Relaxed surfaces of LaPt3Ga2 (P6/mmm)

Miller indices refer to the conventional cell with roughly a = 5.6 Å, c = 4.0 Å. A slab's termination, or an adsorbate's site, needn't be the most stable one. Unless it was free, the lattice is the bulk crystal's, which may come from another functional.

A (10-11) slab (10 Ga, 5 La and 15 Pt atoms), relaxed in r2SCAN with the first 11 atoms held:
30
Lattice="5.6317 0 0 2.8158 6.3057 0 0 0 30.0665" pbc="T T F"
Pt 1.408 1.914 12.972
Pt 4.224 1.914 12.972
La 5.632 5.067 12.972
Ga 2.816 3.809 14.003
Pt 5.632 0.028 14.518
Ga 5.632 2.552 15.033
La 2.816 1.295 16.064
Pt 4.224 4.447 16.064
Pt 7.04 4.447 16.064
Ga 5.632 0.037 17.094
Pt 5.632 2.561 17.609
Ga 5.632 5.611 7.782
Ga 2.816 4.11 8.538
Pt 2.816 1.684 8.61
La 5.632 2.523 9.639
Pt 4.238 5.675 9.921
Pt 7.025 5.675 9.921
Ga 2.816 1.293 10.994
Pt 2.816 3.836 11.463
Ga 5.632 0.066 11.934
Ga 5.632 5.067 18.164
La 2.816 3.703 19.1
Pt 1.416 0.663 19.153
Pt 4.215 0.663 19.153
Ga 5.632 2.53 20.126
Pt 5.632 5.23 20.795
Ga 2.816 1.302 21.427
Pt 4.171 3.319 21.942
Pt 7.092 3.319 21.942
La 2.816 6.038 22.029

A (21-32) slab (16 Ga, 8 La and 24 Pt atoms), relaxed in r2SCAN with the first 19 atoms held:
48
Lattice="6.9058 0 0 2.2793 11.7321 0 0 0 26.0281" pbc="T T F"
Ga 2.279 6.325 10.982
La 4.576 8.583 11.433
Pt 8.029 8.583 11.433
Ga 6.872 10.84 11.885
Pt 2.288 0.236 12.111
Pt 6.88 6.102 12.111
Ga 6.889 1.365 12.337
La 2.279 3.622 12.788
Pt 5.732 3.622 12.788
Ga 4.576 5.879 13.24
Pt 4.584 1.142 13.466
Pt 2.271 7.008 13.466
Ga 6.872 8.137 13.692
La 2.262 10.394 14.143
Pt 5.715 10.394 14.143
Ga 2.279 0.919 14.595
Pt 6.88 2.047 14.821
Pt 4.567 7.913 14.821
Ga 4.576 3.176 15.047
Ga 1.646 2.534 7.707
Ga 4.223 4.675 7.955
Pt 6.431 3.707 8.301
Pt 4.645 8.989 8.593
La 6.765 6.741 8.747
Pt 3.195 6.81 8.773
Ga 2.151 9.14 9.033
Ga 4.502 11.341 9.429
Pt 2.285 4.24 9.482
Pt 6.798 10.225 9.494
La 4.667 1.777 9.841
Pt 1.173 1.785 10.078
Ga 6.919 4.058 10.644
Pt 4.583 5.198 10.738
Pt 2.292 11.045 10.754
La 7.065 5.266 15.471
Pt 3.463 5.452 15.509
Ga 2.288 7.717 15.922
Pt 2.263 2.976 16.162
Pt 6.751 8.75 16.26
Ga 4.586 9.961 16.57
La 4.71 0.444 16.803
Pt 1.171 0.465 16.773
Pt 2.103 9.922 17.059
Pt 4.889 3.903 17.373
Ga 7.034 2.682 17.538
Pt 7.953 6.769 17.8
Ga 2.452 4.732 17.942
La 4.967 6.898 17.947
